Relaxed crystal structures

AgCdZnGaS4 (I-4), relaxed in r2SCAN+rVV10:
{"group": "I-4", "cell": {"a": 5.693, "c": 10.66}, "sites": [["Cd", "2a", 0, 0, 0], ["Zn", "2b", 0, 0, 0.5], ["Ag", "2c", 0, 0.5, 0.25], ["Ga", "2d", 0, 0.5, 0.75], ["S", "8g", 0.2541, 0.2152, 0.3732]]}

Zn3BeO4 (I-42m), relaxed in r2SCAN+rVV10:
{"group": "I-42m", "cell": {"a": 4.364, "c": 8.588}, "sites": [["Zn", "2a", 0, 0, 0], ["Zn", "4d", 0, 0.5, 0.25], ["Be", "2b", 0, 0, 0.5], ["O", "8i", 0.2195, 0.2195, 0.3884]]}
